Relaxed structures from a DFT study of Rh(CH2CHCH2)3 adsorbed on Rh(111) precovered with 1.9 CH2CHCH2 per nm²

They can include metastable forms and reference structures, such as a clean host or a free molecule. Learned potentials proposed many of the starting structures, and made any amorphous part.

A slab (C18H30Rh101), relaxed in rev-vdW-DF2 with the first 50 atoms held:
149
Lattice="13.4753 0 0 -6.7377 11.67 0 0 0 27.5" pbc="T T F"
Rh 0 1.556 6
Rh 2.695 1.556 6
Rh 5.39 1.556 6
Rh 8.085 1.556 6
Rh 10.78 1.556 6
Rh -1.347 3.89 6
Rh 1.348 3.89 6
Rh 4.043 3.89 6
Rh 6.738 3.89 6
Rh 9.433 3.89 6
Rh -2.695 6.224 6
Rh 0 6.224 6
Rh 2.695 6.224 6
Rh 5.39 6.224 6
Rh 8.085 6.224 6
Rh -4.043 8.558 6
Rh -1.347 8.558 6
Rh 1.348 8.558 6
Rh 4.043 8.558 6
Rh 6.738 8.558 6
Rh -5.39 10.892 6
Rh -2.695 10.892 6
Rh 0 10.892 6
Rh 2.695 10.892 6
Rh 5.39 10.892 6
Rh 1.348 0.778 8.2
Rh 4.043 0.778 8.2
Rh 6.738 0.778 8.2
Rh 9.433 0.778 8.2
Rh 12.128 0.778 8.2
Rh 0 3.112 8.2
Rh 2.695 3.112 8.2
Rh 5.39 3.112 8.2
Rh 8.085 3.112 8.2
Rh 10.78 3.112 8.2
Rh -1.347 5.446 8.2
Rh 1.348 5.446 8.2
Rh 4.043 5.446 8.2
Rh 6.738 5.446 8.2
Rh 9.433 5.446 8.2
Rh -2.695 7.78 8.2
Rh 0 7.78 8.2
Rh 2.695 7.78 8.2
Rh 5.39 7.78 8.2
Rh 8.085 7.78 8.2
Rh -4.043 10.114 8.2
Rh -1.347 10.114 8.2
Rh 1.348 10.114 8.2
Rh 4.043 10.114 8.2
Rh 6.738 10.114 8.2
Rh 1.344 6.995 10.345
Rh 4.046 6.995 10.346
Rh -1.35 11.668 10.35
Rh 2.686 -0.001 10.384
Rh 8.087 0.002 10.36
Rh 10.793 0.009 10.382
Rh 1.346 2.337 10.365
Rh 4.04 2.338 10.37
Rh 6.745 2.332 10.361
Rh 9.447 2.33 10.379
Rh 12.118 2.33 10.383
Rh -2.691 4.686 10.383
Rh 0.005 4.66 10.37
Rh 2.698 4.654 10.379
Rh 5.372 4.661 10.385
Rh 8.084 4.668 10.351
Rh -4.035 6.998 10.363
Rh -1.356 7.001 10.381
Rh 6.737 7.021 10.39
Rh -5.39 9.334 10.39
Rh -2.692 9.33 10.36
Rh -0.01 9.33 10.371
Rh 2.697 9.341 10.353
Rh 5.402 9.333 10.361
Rh -6.727 11.668 10.361
Rh 2.698 1.526 12.516
Rh 5.398 1.543 12.512
Rh 0.009 1.554 12.514
Rh -1.335 3.885 12.513
Rh 6.738 3.892 12.511
Rh 9.424 3.91 12.511
Rh 0.029 6.221 12.502
Rh 5.382 6.227 12.522
Rh 8.079 6.2 12.515
Rh 2.696 6.251 12.511
Rh 4.027 8.543 12.515
Rh -4.041 8.552 12.498
Rh 1.359 8.558 12.518
Rh -2.678 10.893 12.518
Rh -0.009 10.884 12.522
Rh 2.691 10.855 12.507
Rh 5.378 10.885 12.504
Rh 8.071 1.56 12.568
Rh 1.346 3.9 12.639
Rh -1.324 8.557 12.639
Rh -5.37 10.886 12.643
Rh 10.793 1.548 12.749
Rh 4.052 3.886 12.721
Rh -2.689 6.215 12.729
Rh 6.728 8.544 12.719
H 7.75 1.34 14.471
C 3.085 3.35 14.719
C 1.729 3.885 14.711
C -2.61 7.312 14.733
C -1.475 8.224 14.716
C 6.739 9.69 14.708
C -5.569 10.56 14.716
H 9.971 0.017 14.848
C 9.969 1.115 14.75
C 11.222 1.792 14.842
C 4.267 4.133 14.836
C -2.524 5.895 14.835
C 6.764 8.272 14.834
H 5.76 10.181 14.832
C 8.679 1.783 14.949
H 3.183 2.263 14.865
H 8.7 2.878 14.927
H -3.595 7.767 14.903
H 12.114 1.231 15.137
H 11.231 2.848 15.131
H 0.969 3.217 15.139
H 1.639 4.92 15.073
H 4.169 5.189 15.109
H -1.554 5.451 15.09
H -0.524 7.792 15.058
H 7.694 7.787 15.148
H -1.67 9.214 15.149
H -4.642 10.098 15.085
H 0.821 10.818 15.096
H -5.738 11.557 15.147
H 5.189 3.652 15.178
H 10.08 5.343 15.2
H 5.855 7.761 15.163
H 5.945 0.993 15.636
C 0.602 11.069 16.146
C 6.447 0.475 16.463
Rh 8.439 1.043 16.935
H 2.181 9.837 16.967
H 8.082 3.854 17.248
C 1.362 10.523 17.196
H 5.895 0.468 17.408
H 9.826 3.267 17.388
C 8.766 3.074 17.589
H 0.94 10.441 18.199
C 8.403 2.27 18.704
H 10.292 1.206 18.818
C 9.216 1.168 19.024
H 7.416 2.379 19.164
H 8.907 0.451 19.783

A slab (C18H30Rh101), relaxed in rev-vdW-DF2 with the first 50 atoms held:
149
Lattice="13.4753 0 0 -6.7377 11.67 0 0 0 27.5" pbc="T T F"
Rh 0 1.556 6
Rh 2.695 1.556 6
Rh 5.39 1.556 6
Rh 8.085 1.556 6
Rh 10.78 1.556 6
Rh -1.347 3.89 6
Rh 1.348 3.89 6
Rh 4.043 3.89 6
Rh 6.738 3.89 6
Rh 9.433 3.89 6
Rh -2.695 6.224 6
Rh 0 6.224 6
Rh 2.695 6.224 6
Rh 5.39 6.224 6
Rh 8.085 6.224 6
Rh -4.043 8.558 6
Rh -1.347 8.558 6
Rh 1.348 8.558 6
Rh 4.043 8.558 6
Rh 6.738 8.558 6
Rh -5.39 10.892 6
Rh -2.695 10.892 6
Rh 0 10.892 6
Rh 2.695 10.892 6
Rh 5.39 10.892 6
Rh 1.348 0.778 8.2
Rh 4.043 0.778 8.2
Rh 6.738 0.778 8.2
Rh 9.433 0.778 8.2
Rh 12.128 0.778 8.2
Rh 0 3.112 8.2
Rh 2.695 3.112 8.2
Rh 5.39 3.112 8.2
Rh 8.085 3.112 8.2
Rh 10.78 3.112 8.2
Rh -1.347 5.446 8.2
Rh 1.348 5.446 8.2
Rh 4.043 5.446 8.2
Rh 6.738 5.446 8.2
Rh 9.433 5.446 8.2
Rh -2.695 7.78 8.2
Rh 0 7.78 8.2
Rh 2.695 7.78 8.2
Rh 5.39 7.78 8.2
Rh 8.085 7.78 8.2
Rh -4.043 10.114 8.2
Rh -1.347 10.114 8.2
Rh 1.348 10.114 8.2
Rh 4.043 10.114 8.2
Rh 6.738 10.114 8.2
Rh -5.388 9.338 10.35
Rh 0.001 0.008 10.355
Rh 2.705 0.002 10.365
Rh 5.386 0.004 10.385
Rh 10.773 0.005 10.38
Rh 1.354 2.349 10.4
Rh 4.048 2.33 10.362
Rh 6.735 2.319 10.385
Rh 9.438 2.326 10.365
Rh 12.114 2.323 10.381
Rh -2.691 4.665 10.351
Rh 0.008 4.656 10.368
Rh 2.687 4.667 10.384
Rh 5.386 4.663 10.351
Rh 8.084 4.659 10.357
Rh -4.04 7.007 10.357
Rh -1.336 7 10.367
Rh 1.358 6.998 10.364
Rh 4.03 6.997 10.376
Rh 6.734 6.999 10.355
Rh 0.003 9.337 10.354
Rh 2.697 9.343 10.37
Rh 5.385 9.335 10.353
Rh -2.693 9.358 10.388
Rh 1.352 11.667 10.36
Rh 0.001 1.541 12.521
Rh 2.68 1.55 12.513
Rh 8.078 1.573 12.511
Rh -1.363 3.898 12.515
Rh 4.074 3.886 12.511
Rh 6.739 3.901 12.527
Rh 9.433 3.916 12.516
Rh -2.703 6.226 12.527
Rh -0.026 6.234 12.52
Rh 5.407 6.224 12.522
Rh 8.086 6.222 12.529
Rh -4.056 8.543 12.524
Rh -1.341 8.542 12.523
Rh 6.741 8.55 12.525
Rh 1.35 8.561 12.524
Rh 4.051 8.551 12.521
Rh -5.405 10.87 12.515
Rh 0.02 10.868 12.51
Rh 5.417 10.87 12.512
Rh 5.41 1.55 12.643
Rh 2.715 6.221 12.627
Rh 2.711 10.877 12.626
Rh 10.789 1.569 12.711
Rh 1.345 3.88 12.717
Rh -2.702 10.874 12.703
C 4.067 0.323 14.712
C 9.859 0.99 14.707
C 5.238 1.188 14.714
C 1.365 5.027 14.706
C 2.516 5.915 14.699
C 2.963 11.214 14.688
C 11.107 1.663 14.825
C 1.437 3.611 14.833
H 0.378 5.497 14.846
C -2.643 10.575 14.817
H 3.091 0.814 14.855
H 8.947 1.588 14.866
H 3.851 10.653 15.013
H 6.166 0.705 15.057
H 11.99 1.075 15.1
H 2.397 3.173 15.127
H 3.453 5.477 15.073
H 2.327 6.919 15.097
H -1.705 10.083 15.09
H 5.088 2.179 15.161
H 11.114 2.701 15.169
H 0.557 3.067 15.186
H -3.546 10.055 15.151
H 2.043 10.836 15.15
H 0.51 9.198 15.443
H 3.352 8.457 16.209
H 0.368 7.574 16.295
C 0.363 8.662 16.388
C 3.603 8.765 17.225
H 7.932 0.247 17.287
H 4.39 9.518 17.301
H -0.746 10.295 17.316
H 1.907 6.571 17.429
C -0.389 9.266 17.427
H 2.945 11.511 17.702
C 1.887 11.365 17.929
Rh 1.611 9.183 18.164
C 2.244 7.058 18.346
C 3.372 7.911 18.324
C -0.459 8.636 18.696
H -0.484 7.548 18.764
H 3.936 8.069 19.246
C 1.48 11.022 19.241
H 2.01 6.527 19.27
H -0.935 9.163 19.525
H 0.459 11.242 19.568
H 3.388 10.256 19.938
C 2.302 10.176 20.026
H 1.935 9.822 20.991
